Relaxed structures: Ir3Ti on amorphous HfO2

The learned potential PET-MAD made the oxide and the electrode by melting and quenching. DFT then relaxed the atoms toward forces of 0.1 eV/Å.

A periodic stack of oxide and electrode (Hf42Ir61O84Ti20), relaxed in r2SCAN:
207
Lattice="10.5 0 0 0 10.5 0 0 0 26.4052" pbc="T T T"
O 3.01 0.656 0.101
Hf 5.807 3.414 0.101
Hf 10.254 8.122 0.216
Hf 0.995 0.577 0.253
Hf 2.158 4.375 0.309
O 9.699 1.715 0.546
O 7.694 4.625 0.676
Hf 7.687 0.705 0.753
O 8.776 7.001 0.993
O 5.713 1.582 1.084
O 1.368 9.244 1.073
O 9.067 9.591 1.151
O 0.155 4.043 1.278
O 6.467 6.803 1.737
O 6.564 9.668 1.757
O 0.667 7.043 1.88
O 3.866 8.685 1.912
O 5.538 4.061 2.042
O 1.204 1.507 2.117
O 2.431 5.016 2.124
O 7.846 2.124 2.297
Hf 7.943 8.264 2.448
Hf 9.834 2.492 2.59
Hf 7.215 5.118 2.553
Hf 2.063 8.315 2.848
O 4.027 0.77 3.043
Hf 5.596 2.265 3.05
Hf 0.732 5.314 3.107
O 9.196 4.382 3.256
Hf 5.147 9.599 3.285
Hf 2.312 1.598 3.786
O 1.411 9.923 3.828
O 0.991 3.272 3.928
O 8.146 6.527 3.873
O 9.08 9.081 3.943
O 6.552 8.453 4.123
O 6.39 0.765 4.201
O 3.947 2.92 4.231
O 9.404 1.355 4.313
O 6.865 3.878 4.329
O 1.551 6.852 4.282
O 3.794 8.579 4.483
Hf 10.351 10.217 5.092
Hf 8.435 4.903 5.239
O 10.489 5.155 5.409
O 1.334 1.281 5.567
Hf 7.639 1.562 5.601
O 4.905 5.778 5.561
Hf 7.909 8.336 5.611
Hf 4.404 3.924 5.951
Hf 0.662 3.145 6.138
Hf 4.436 7.586 6.063
O 10.234 8.395 6.107
O 5.86 2.422 6.208
O 8.96 3.125 6.183
O 2.444 4.022 6.21
O 8.371 10.312 6.216
Hf 0.858 6.803 6.305
O 7.954 6.466 6.377
O 6.093 8.567 6.636
O 2.691 7.203 6.964
Ir 5.847 2.414 8.179
Ir 7.922 6.119 8.363
Ir 9.021 3.335 8.533
Ir 0.271 1.203 8.578
Ir 8.169 0.57 8.683
Ir 10.346 5.795 8.726
Ir 6.293 8.184 8.689
Ir 1.277 3.644 8.827
Ir 3.728 3.973 8.834
Ir 2.828 0.749 9.089
Ir 2.308 6.691 9.06
Ir 5.463 0.178 9.18
Ir 9.034 8.439 9.228
Ir 1.117 9.258 9.164
Ir 6.468 4.454 9.336
Ir 3.692 8.911 9.543
Ti 4.859 6.397 9.789
Ti 7.499 2.139 10.47
Ti 10.411 2.582 10.623
Ir 4.957 2.791 10.687
Ir 8.858 4.816 10.702
Ir 7.196 6.908 10.821
Ti 7.152 9.506 10.753
Ir 9.601 0.022 10.853
Ir 1.016 5.378 10.974
Ir 2.4 2.315 11.118
Ti 9.855 7.31 11.3
Ti 1.677 10.314 11.289
Ir 3.608 5.033 11.432
Ti 4.508 0.381 11.454
Ir 2.26 7.712 11.486
Ir 6.48 4.425 12.044
Ir 5.041 8.356 11.955
Ir 8.827 3.089 12.739
Ir 0.511 1.5 12.922
Ir 6.159 1.793 12.919
Ti 8.392 0.544 13.005
Ir 7.66 8.406 13.036
Ir 1.649 3.873 13.111
Ir 0.117 9.046 13.05
Ir 8.52 5.684 13.234
Ti 6.023 6.465 13.367
Ir 3.109 9.409 13.373
Ir 3.214 1.612 13.519
Ti 4.341 3.928 13.472
Ir 0.785 6.302 13.487
Ir 3.465 6.746 13.584
Ti 5.665 9.972 14.136
Ti 7.012 3.654 14.697
Ti 9.421 7.458 14.876
Ti 10.095 4.388 14.961
Ti 0.723 10.494 15.046
Ir 9.404 1.825 15.088
Ir 8.515 9.779 15.148
Ir 1.644 8.081 15.204
Ir 1.552 2.514 15.386
Ti 2.45 5.184 15.446
Ir 5.127 5.614 15.545
Ir 6.557 7.91 15.568
Ir 3.172 0.19 15.666
Ir 4.286 2.703 15.717
Ir 6.792 1.374 15.76
Ti 4.114 8.128 16.018
Ir 7.969 5.568 16.151
Ir 0.14 6.321 16.813
Ir 8.628 3.113 17.139
Ir 0.155 9.05 17.095
Ir 6.125 3.81 17.215
Ir 8.904 0.449 17.387
Ir 0.928 3.868 17.437
Ir 8.413 7.903 17.414
Ir 0.988 1.029 17.476
Ir 4.776 0.343 17.568
Ir 3.629 4.602 17.553
Ir 2.521 6.857 17.573
Ir 6.116 6.478 17.797
Ir 2.613 9.439 17.944
Ti 2.975 2.253 18.298
Ti 6.524 9.373 18.317
Ir 6.855 1.524 18.38
Ti 9.102 5.239 18.533
O 7.186 5.513 19.514
Hf 0.052 8.047 19.698
O 9.141 3.742 19.983
O 10.375 6.021 19.951
O 2.897 1.998 20.172
O 8.619 8.169 20.155
O 6.441 9.412 20.218
O 7.355 1.38 20.443
Hf 7.216 3.505 20.438
O 10.265 10.137 20.414
O 1.838 8.529 20.489
Hf 1.762 0.248 20.625
O 4.928 6.997 20.553
Hf 6.894 7.181 20.717
O 5.263 3.018 20.821
O 3.766 10.021 20.96
Hf 5.247 0.873 21.099
Hf 0.218 4.328 21.06
Hf 8.325 10.046 21.171
Hf 3.61 8.057 21.43
O 2.103 4.805 21.512
O 0.686 2.315 21.649
Hf 3.581 3.498 21.868
O 7.606 5.78 22.045
O 7.639 8.453 22.441
O 7.373 3.222 22.482
O 10.285 8.008 22.461
O 6.451 0.285 22.641
O 3.973 1.61 22.612
O 1.504 10.316 22.649
O 9.002 0.513 22.824
O 10.266 5.192 22.763
O 4.623 5.126 22.863
O 2.519 7.059 22.995
O 4.721 8.405 23.066
Hf 0.258 1.384 23.317
Hf 8.907 6.888 23.405
Hf 6.46 4.766 23.55
O 2.673 3.516 23.693
Hf 1.596 5.247 23.719
Hf 1.182 8.588 23.775
Hf 7.523 1.686 23.917
O 6.415 6.825 23.986
Hf 6.447 9.108 24.073
O 9.403 2.556 24.259
O 5.626 2.815 24.417
Hf 4.292 6.841 24.426
Hf 3.647 1.758 24.709
O 8.281 5.222 24.752
O 0.255 7.045 24.839
O 4.81 0.024 24.862
O 1.496 1.603 24.909
O 8.276 8.002 25.059
O 2.873 8.384 25.136
O 7.423 0.056 25.201
O 0.25 9.737 25.194
O 0.64 4.357 25.277
O 2.823 5.735 25.387
O 5.555 5.258 25.552
O 5.475 8.084 25.779
O 7.561 2.49 25.874
Hf 9.324 3.729 25.96
Hf 7.12 6.592 26.117
O 3.701 3.17 26.295
Hf 3.953 9.427 26.371

A periodic stack of oxide and electrode (Hf42Ir61O84Ti20), relaxed in r2SCAN:
207
Lattice="10.5 0 0 0 10.5 0 0 0 26.3132" pbc="T T T"
O 9.665 0.626 0.04
O 6.92 1.301 0.055
Hf 2.816 2.394 0.1
Hf 8.348 5.976 0.2
O 4.136 4.023 0.319
O 1.5 6.466 0.325
Hf 6.33 3.3 0.682
Hf 5.417 0.286 1.024
O 8.248 4.044 0.972
Hf 5.733 7.323 1.065
O 4.288 9.043 1.06
O 1.61 8.869 1.189
O 6.917 9.3 1.183
O 2.234 0.96 1.434
O 3.826 6.618 1.43
O 9.6 8.637 1.361
O 9.888 5.884 1.493
Hf 0.226 10.433 1.627
Hf 0.123 3.994 1.784
O 5.078 2.117 1.859
O 2.172 3.465 1.855
O 7.538 6.741 1.959
O 10.426 2.022 2.223
Hf 0.672 7.302 2.178
O 5.717 4.668 2.253
Hf 3.692 4.867 2.479
O 8.857 0.042 2.836
O 7.42 2.566 2.897
Hf 7.996 8.685 2.879
O 1.272 5.398 3.125
O 5.647 7.87 3.133
O 5.446 10.492 3.084
Hf 7.447 4.656 3.305
Hf 3.925 9.049 3.299
Hf 2.169 1.786 3.357
O 0.87 0.05 3.548
O 9.44 4.037 3.599
O 9.778 7.908 3.811
O 2.095 8.103 3.786
Hf 9.159 1.735 3.918
Hf 5.755 1.904 3.939
O 3.728 3.161 3.869
O 4.092 5.903 4.206
O 3.284 0.321 4.295
O 7.577 6.226 4.544
O 0.884 2.673 4.6
O 6.196 3.895 4.739
O 7.428 8.82 4.836
O 7.373 1.162 4.986
Hf 0.621 4.636 4.982
Hf 0.572 9.236 5.068
Hf 5.944 7.264 5.237
O 4.306 8.529 5.292
O 9.8 0.517 5.5
O 0.705 6.802 5.55
Hf 4.387 4.085 5.725
Hf 2.754 6.921 5.746
O 4.706 1.93 5.826
O 2.429 4.821 5.803
Hf 9.046 6.975 5.801
O 9.445 4.964 6.123
Hf 3.992 0.114 6.351
O 4.888 5.989 6.448
O 9.601 8.78 6.402
O 2.12 9.299 6.374
Hf 7.891 10.184 6.369
O 7.3 7.362 6.899
O 5.844 10.113 6.893
Ir 9.748 1.46 7.388
Ti 9.152 4.051 7.788
Ir 5.236 2.713 8.193
Ir 4.592 5.286 8.416
Ir 2.415 6.659 8.434
Ti 2.164 9.038 8.355
Ir 7.682 2.065 8.654
Ti 7.385 7.627 8.823
Ir 10.255 8.041 8.919
Ti 5.755 10.478 8.87
Ir 6.997 4.564 8.978
Ir 0.339 5.324 9.021
Ir 3.342 0.679 9.057
Ir 8.352 10.007 9.091
Ir 2.899 3.297 9.182
Ir 0.441 0.127 9.347
Ir 0.232 2.705 9.424
Ir 4.783 7.743 9.395
Ir 8.808 6.27 10.463
Ti 5.182 2.815 10.622
Ir 3.489 5.428 10.656
Ti 8.646 3.624 10.786
Ti 1.263 7.064 10.787
Ti 6.21 5.979 10.917
Ir 7.184 1.195 10.992
Ir 6.535 9.272 11.002
Ir 2.111 9.589 11.1
Ir 2.026 1.744 11.171
Ir 1.192 4.278 11.187
Ti 9.688 9.178 11.171
Ir 4.508 0.44 11.557
Ir 9.899 1.375 11.644
Ti 4.25 8.209 11.724
Ir 7.681 7.657 12.519
Ir 5.824 4.077 12.674
Ir 10.178 6.965 12.778
Ti 3.032 3.462 12.877
Ir 8.251 5.197 12.919
Ir 3.981 5.996 13.022
Ir 7.945 2.587 13.053
Ir 2.122 7.855 13.079
Ir 8.12 10.363 13.099
Ir 0.141 4.272 13.394
Ir 0.276 9.638 13.461
Ti 2.922 10.4 13.524
Ir 5.683 9.245 13.602
Ti 5.628 1.551 13.668
Ir 1.037 1.727 13.659
Ti 6.173 6.424 14.223
Ir 2.056 5.646 14.66
Ti 8.482 8.288 14.897
Ir 4.504 4.271 14.956
Ir 3.794 7.737 15.01
Ir 3.365 2.025 15.091
Ir 9.395 2.477 15.095
Ir 7.21 4.148 15.182
Ir 9.824 5.963 15.21
Ir 6.88 0.231 15.535
Ti 1 8.039 15.492
Ti 1.269 3.447 15.606
Ir 9.55 10.449 15.675
Ir 4.336 10.123 15.814
Ir 1.63 0.31 15.877
Ir 6.177 8.273 16.138
Ir 5.669 2.369 16.503
Ir 5.29 5.891 16.73
Ir 7.848 6.409 16.862
Ir 9.177 4.076 17.109
Ir 2.733 6.218 17.1
Ir 3.575 3.789 17.303
Ir 2.645 8.737 17.275
Ir 8.108 1.586 17.361
Ir 10.469 6.819 17.513
Ir 8.302 9.155 17.537
Ir 0.209 1.843 17.556
Ti 3.292 1.067 17.774
Ir 1.094 4.423 17.831
Ir 0.31 9.652 17.797
Ir 5.833 0.211 17.905
Ti 6.746 4.15 17.927
Ti 9.284 0.575 19.319
Hf 8.163 6.538 19.531
O 7.761 8.501 19.48
O 3.042 1.493 19.645
O 10.176 7.094 19.561
O 6.942 4.715 19.703
Hf 1.255 2.547 19.917
O 5.429 10.436 20.19
O 9.924 1.984 20.677
O 1.482 4.406 20.655
O 6.464 6.9 20.865
Hf 6.621 9.014 20.987
Hf 0.674 6.301 21.058
Hf 4.466 1.466 21.178
O 4.593 3.534 21.203
O 8.521 10.416 21.18
O 9.131 5.859 21.371
O 2.687 6.441 21.546
Hf 6.119 4.998 21.56
O 2.659 9.849 21.788
O 2.332 2.303 22.002
O 7.597 3.729 22.107
O 6.442 1.404 22.224
Hf 8.452 1.836 22.161
Hf 2.839 4.333 22.247
O 0.596 8.034 22.223
O 4.98 8.382 22.551
Hf 2.954 8.093 22.687
O 7.726 8.549 22.679
Hf 9.658 9.294 22.744
O 4.571 5.308 22.949
O 0.674 5.2 22.958
Hf 8.922 4.99 23.105
O 0.146 0.571 23.155
O 4.242 1.12 23.195
Hf 2.289 0.559 23.293
O 9.574 3.112 23.484
O 7.037 5.887 23.464
Hf 6.335 7.803 23.955
O 8.243 0.973 24.091
Hf 5.977 1.273 24.276
O 2.419 6.83 24.34
O 2.801 4.113 24.414
O 2.659 9.331 24.456
O 9.515 8.968 24.634
Hf 10.198 1.815 24.845
O 6.296 9.778 24.806
O 5.968 3.289 24.85
Hf 4.783 4.994 24.921
Hf 1.144 5.348 24.932
O 9.578 5.709 24.931
O 1.666 1.516 25.008
O 4.791 7.187 25.332
O 7.457 7.674 25.721
O 4.345 1.214 25.807
Hf 8.153 9.78 25.812
O 0.515 3.555 26.055
Hf 2.833 7.972 26.065
O 6.333 5.422 26.267

A periodic stack of oxide and electrode (Hf42Ir61O84Ti20), relaxed in r2SCAN:
207
Lattice="10.5 0 0 0 10.5 0 0 0 26.473" pbc="T T T"
O 3.151 8.521 0.154
Hf 5.224 6.281 0.407
Hf 1.363 1.536 0.512
O 9.589 7.91 0.53
Hf 8.207 4.38 0.688
O 7.625 9.779 0.734
O 9.473 1.308 0.79
O 7.308 6.189 0.775
Hf 4.168 3.452 0.999
Hf 1.304 7.94 0.985
O 5.671 1.839 1.186
O 0.731 9.895 1.195
O 2.05 3.886 1.42
O 5.56 8.008 1.415
O 2.922 0.667 1.524
Hf 4.359 9.783 1.552
Hf 7.654 7.987 1.804
O 4.625 5.256 2.066
O 9.784 4.051 2.152
O 7.531 3.357 2.411
O 0.892 6.644 2.448
O 0.881 1.779 2.482
Hf 9.363 1.968 2.71
O 2.862 8.766 2.678
O 9.277 8.789 2.915
O 4.221 2.97 3.001
O 7.709 0.848 3.135
Hf 1.037 4.575 3.177
O 5.002 0.13 3.324
Hf 6.055 2.051 3.307
O 8.028 6.45 3.321
Hf 1.446 10.471 3.298
O 6.847 8.686 3.611
O 10.11 0.451 4.13
Hf 4.427 4.725 4.096
Hf 10.036 7.354 4.101
Hf 8.167 4.643 4.177
O 2.579 5.625 4.172
Hf 2.94 7.612 4.33
Hf 8.308 9.91 4.45
O 6.25 3.903 4.489
O 10.138 5.392 4.51
O 4.984 6.644 4.517
O 1.122 8.53 4.512
O 9.105 2.897 4.596
O 1.477 3.278 4.578
O 2.685 0.713 4.689
Hf 6.722 7.422 5.218
O 6.032 1.51 5.329
Hf 4.718 10.378 5.33
O 8.758 8.12 5.428
O 3.716 8.724 5.66
O 3.973 3.614 5.84
Hf 2.401 2.294 5.915
O 7.573 5.68 5.892
O 6.367 9.275 6.041
O 8.454 0.216 6.349
Hf 9.226 1.98 6.349
O 4.052 1.12 6.862
O 0.688 1.778 6.879
Hf 5.57 2.853 6.933
O 7.666 3.254 6.914
Ti 7.645 5.214 7.79
Ti 7.476 9.416 7.788
Ir 3.348 6.544 8.444
Ti 4.009 0.876 8.756
Ti 0.37 1.414 8.772
Ir 8.675 3.038 8.789
Ir 5.418 4.98 8.832
Ir 8.642 7.476 8.759
Ir 5.831 7.552 8.911
Ir 0.722 7.013 9.024
Ir 3.619 3.229 9.346
Ir 8.322 0.568 9.393
Ir 1.648 4.709 9.357
Ir 3.533 8.876 9.444
Ir 10.408 9.514 9.366
Ir 6.221 2.204 9.621
Ir 9.692 5.127 9.796
Ir 5.825 10.121 9.93
Ir 2.027 0.462 10.238
Ir 7.182 5.94 10.622
Ir 0.182 2.805 10.76
Ti 3.146 6.343 10.816
Ti 7.654 8.584 10.833
Ir 1.587 8.316 11.068
Ir 8.1 3.341 11.343
Ti 5.384 4.066 11.264
Ir 4.123 1.75 11.447
Ir 9.678 7.312 11.413
Ir 5.102 8.03 11.408
Ti 10.131 0.165 11.634
Ir 7.592 0.716 11.814
Ir 2.352 4.043 11.841
Ir 3.264 9.95 12.324
Ir 10.074 4.891 12.424
Ir 1.604 1.58 12.715
Ir 4.488 5.582 13.145
Ir 1.803 6.284 13.142
Ir 6.198 2.454 13.185
Ir 7.297 4.895 13.178
Ir 8.569 9.202 13.249
Ir 6.615 7.362 13.267
Ti 5.651 10.282 13.258
Ir 0.572 8.544 13.36
Ti 9.271 2.649 13.552
Ti 3.865 7.946 13.726
Ti 3.671 2.813 13.848
Ir 9.109 6.753 13.89
Ir 1.16 3.946 14.233
Ir 10.399 0.27 14.328
Ir 7.737 0.841 14.644
Ti 2.632 10.357 14.668
Ir 5.555 4.136 15.18
Ti 2.96 5.432 15.345
Ir 5.182 1.379 15.426
Ir 5.526 6.747 15.541
Ir 2.057 7.892 15.491
Ti 7.245 8.589 15.479
Ir 1.51 1.891 15.558
Ir 8.099 4.914 15.597
Ir 9.801 8.493 15.831
Ir 4.72 9.296 15.818
Ir 0.074 5.865 15.853
Ir 9.916 3.315 16.394
Ti 7.355 2.636 16.599
Ir 9.373 0.692 16.699
Ir 3.634 3.166 16.735
Ir 3.297 0.616 17.068
Ir 6.826 10.436 17.096
Ir 1.029 9.783 17.245
Ir 6.422 5.27 17.516
Ir 3.858 6.02 17.516
Ir 1.56 4.552 17.626
Ir 8.641 6.72 17.609
Ti 0.79 7.266 17.806
Ir 5.997 7.895 17.833
Ir 3.232 8.49 17.894
Ir 0.955 1.857 18.027
Ti 8.779 9.19 18.16
Ir 8.855 2.394 18.684
Ti 4.795 3.91 18.673
Ti 9.722 4.706 18.737
O 4.755 2.383 19.867
Hf 2.393 5.69 19.865
O 0.941 7.328 19.85
O 9.567 9.391 19.94
Hf 1.512 9.505 19.868
O 1.176 1.028 20.121
O 4.339 5.179 20.154
Hf 6.06 6.24 20.269
O 5.693 8.25 20.339
O 2.067 3.735 20.553
O 8.497 2.044 20.679
Hf 2.92 1.855 20.767
O 6.847 4.286 20.797
O 10.026 5.059 20.752
O 3.224 10.186 20.857
O 6.848 0.263 21.148
Hf 6.426 2.291 21.119
Hf 9.776 7.429 21.255
Hf 8.922 0.084 21.424
O 7.818 6.546 21.427
Hf 5.134 9.778 21.419
O 0.672 8.964 21.842
O 2.316 5.9 21.923
Hf 8.404 4.587 22.102
O 4.674 1.458 22.164
Hf 1.149 4.208 22.322
O 5.226 6.464 22.324
O 8.396 8.787 22.262
O 2.175 2.378 22.66
O 10.134 0.702 22.925
O 7.325 2.862 22.891
O 9.972 6.394 23.014
O 9.898 3.517 23.116
Hf 6.918 7.485 23.2
O 5.531 9.096 23.23
Hf 3.613 6.051 23.51
Hf 1.132 9.825 23.602
O 4.512 4.03 23.704
O 7.425 5.377 23.744
O 2.737 7.934 23.77
Hf 3.719 2.051 24.008
O 3.026 0.067 24.117
O 1.964 4.734 24.083
Hf 6.357 3.775 24.445
Hf 9.637 2.038 24.555
O 5.614 1.85 24.76
O 0.033 8.756 24.796
Hf 4.111 8.916 24.841
O 5.079 7.046 24.908
O 7.918 7.78 24.851
O 8.344 0.465 24.964
Hf 9.667 6.887 25.02
O 0.559 0.6 25.28
O 7.981 2.962 25.654
O 0.472 2.992 25.751
O 3.064 2.447 25.937
O 1.167 6.689 25.941
Hf 1.508 4.719 26.037
O 9.683 5.15 26.039
O 5.174 10.128 26.144
Hf 6.733 0.905 26.185
O 3.526 5.224 26.2
Hf 9.5 9.887 26.345
O 5.935 4.289 26.42

A periodic stack of oxide and electrode (Hf42Ir61O84Ti20), relaxed in r2SCAN:
207
Lattice="10.5 0 0 0 10.5 0 0 0 26.1776" pbc="T T T"
Hf 2.954 8.999 0.093
Hf 5.471 1.589 0.151
Hf 8.315 9.021 0.261
O 1.634 0.037 0.621
Hf 5.268 6.625 0.554
O 9.726 7.618 0.737
O 4.208 0.07 0.806
O 1.206 4.991 1.026
O 6.627 8.308 1.079
O 6.851 5.438 1.222
O 6.81 0.583 1.333
O 4.822 3.029 1.347
O 1.733 7.695 1.35
O 9.283 4.521 1.505
O 3.66 5.587 1.551
O 4.162 8.124 1.616
O 2.363 2.813 1.677
O 10.204 1.919 1.753
O 9.309 9.799 1.95
Hf 2.502 0.809 2.372
Hf 5.502 9.685 2.429
Hf 0.485 3.714 2.463
Hf 8.371 1.103 2.632
Hf 0.017 8.174 2.619
O 7.468 2.895 2.784
Hf 3.923 3.893 2.892
Hf 7.939 4.826 3.032
O 9.043 6.767 3.157
Hf 3.178 7.104 3.178
O 1.487 9.695 3.167
O 4.185 0.473 3.262
O 4.591 5.639 3.737
O 7.146 10.232 3.709
O 2.076 4.232 3.781
O 1.258 6.914 3.884
O 1.606 1.665 4.016
O 9.603 3.934 4.043
O 4.767 8.481 3.955
O 9.347 1.006 4.593
O 9.886 8.872 4.586
O 4.357 2.999 4.653
O 7.114 5.833 4.705
Hf 0.75 10.395 4.942
Hf 8.578 7.269 5.026
O 3.239 7.171 5.337
Hf 7.627 0.074 5.639
Hf 2.318 2.974 5.553
O 7.438 2.158 5.664
Hf 4.954 5.767 5.702
Hf 4.21 9.127 5.822
O 2.412 9.842 5.816
O 5.585 0.216 5.87
Hf 9.533 2.761 5.85
Hf 1.547 6.148 6.007
O 0.697 4.119 6.167
O 3.148 4.821 6.243
O 9.873 6.433 6.215
O 7.593 8.608 6.153
O 0.732 1.546 6.348
Hf 5.498 2.294 6.265
O 5.425 7.478 6.611
O 5.926 4.29 6.667
O 3.493 2.098 6.948
Ti 6.694 8.278 7.929
Ti 9.649 6.512 8.139
Ti 0.356 0.971 8.206
Ir 0.319 4.326 8.319
Ir 4.113 7.807 8.301
Ir 8.803 2.277 8.351
Ti 6.223 4.396 8.548
Ir 1.499 7.118 8.653
Ti 3.559 1.902 8.849
Ir 3.721 5.268 8.756
Ir 10.321 9.169 8.832
Ir 2.415 9.641 8.798
Ir 6.242 1.839 8.868
Ir 5.111 10.088 8.934
Ir 7.892 10.273 8.917
Ir 8.452 4.495 9.663
Ir 7.684 7.024 9.754
Ir 2.188 3.79 10.172
Ti 5.213 6.57 10.249
Ti 10.383 2.927 10.445
Ir 4.776 3.463 10.524
Ir 1.855 1.067 10.602
Ir 0.048 5.768 10.578
Ir 9.819 0.305 10.88
Ir 4.043 8.707 10.881
Ti 7.372 2.443 10.978
Ir 2.564 6.356 11.045
Ir 1.34 8.918 11.001
Ti 6.726 9.701 11.069
Ir 9.369 8.234 11.183
Ir 4.675 0.886 11.273
Ir 6.716 4.919 11.583
Ir 9.12 3.984 12.432
Ti 3.14 2.536 12.534
Ir 1.465 4.452 12.636
Ir 4.106 5.064 12.705
Ir 0.628 7.172 12.746
Ir 5.777 7.296 12.652
Ir 0.443 1.934 12.766
Ir 8.297 1.221 12.859
Ir 8.44 6.551 12.949
Ir 2.548 10.471 12.924
Ir 5.78 2.75 12.968
Ir 5.086 9.674 13.215
Ir 3.167 7.78 13.34
Ir 7.815 9.108 13.258
Ti 10.445 9.801 13.264
Ir 6.426 5.176 14.123
Ir 0.178 3.693 14.716
Ir 4.171 1.095 14.758
Ir 7.824 3.049 14.766
Ir 2.903 3.752 14.812
Ir 1.595 6.023 14.813
Ti 6.761 0.363 14.876
Ir 9.897 7.748 14.92
Ti 1.671 1.228 15.031
Ir 9.671 1.229 15.094
Ti 4.276 6.179 15.117
Ti 6.99 7.693 15.124
Ti 8.939 5.362 15.201
Ir 1.83 9.115 15.334
Ti 5.311 3.245 15.57
Ir 4.438 8.961 15.748
Ir 9.136 9.615 16.479
Ir 6.84 5.008 16.79
Ir 2.816 7.086 16.949
Ir 7.887 1.532 16.997
Ir 0.278 5.616 17.003
Ir 5.309 1.028 17.06
Ir 2.88 2.276 17.051
Ir 0.131 2.835 17.146
Ir 6.76 9.414 17.092
Ir 8.302 7.129 17.164
Ir 0.736 0.341 17.29
Ir 4.181 4.739 17.292
Ir 5.576 7.12 17.285
Ti 0.447 8.122 17.458
Ti 3.036 10.05 17.611
Ir 6.261 3.1 18.242
Ti 8.895 4.305 18.262
Ir 1.877 4.269 18.365
Hf 9.103 1.279 19.325
O 0.418 7.947 19.346
O 2.894 9.299 19.45
O 8.642 5.611 19.837
O 3.948 1.247 19.926
O 9.05 3.177 19.938
O 0.625 1.325 20.007
Hf 6.833 6.758 20.018
O 6.399 8.726 20.019
O 3.155 4.016 20.138
O 6.252 3.507 20.214
Hf 0.925 9.8 20.222
O 9.368 9.974 20.245
O 4.704 6.926 20.387
O 7.346 1.005 20.451
Hf 2.33 2.238 20.673
Hf 4.441 8.954 20.661
Hf 10.264 6.713 20.785
Hf 5.485 1.796 21.065
Hf 3.36 5.644 21.181
Hf 8.01 3.97 21.441
O 1.473 5.98 21.427
O 8.476 7.674 21.365
Hf 7.692 9.677 21.392
O 2.075 0.263 21.834
O 6.828 5.634 21.76
O 0.553 8.471 21.847
O 5.474 10.335 21.881
O 3.896 2.241 22.293
O 9.471 5.397 22.434
O 3.577 8.484 22.429
O 1.425 2.98 22.532
O 6.577 2.8 22.742
O 9.097 2.884 22.794
O 4.176 5.01 22.781
O 6.488 8.187 22.847
O 8.313 0.093 22.968
Hf 1.741 9.238 23.23
Hf 7.911 6.792 23.285
Hf 2.554 1.67 23.715
Hf 0.094 4.021 23.727
Hf 5.169 9.359 23.784
Hf 5.377 4.079 23.943
Hf 7.987 1.628 24.072
O 0.86 0.387 24.174
O 3.329 10.248 24.38
O 6.971 5.381 24.469
O 6.131 0.431 24.662
O 1.7 5.175 24.718
O 8.383 8.069 24.709
O 4.067 2.662 24.923
O 1.62 8.074 24.923
O 9.605 5.527 25.023
O 1.505 2.674 25.215
O 9.458 2.911 25.209
O 4.625 8.05 25.291
O 6.841 2.93 25.469
O 4.54 5.17 25.481
O 8.874 0.398 25.623
Hf 0.177 1.22 25.956
Hf 8.15 4.48 26.013
Hf 0.668 6.532 25.977
Hf 2.836 4.144 26.111
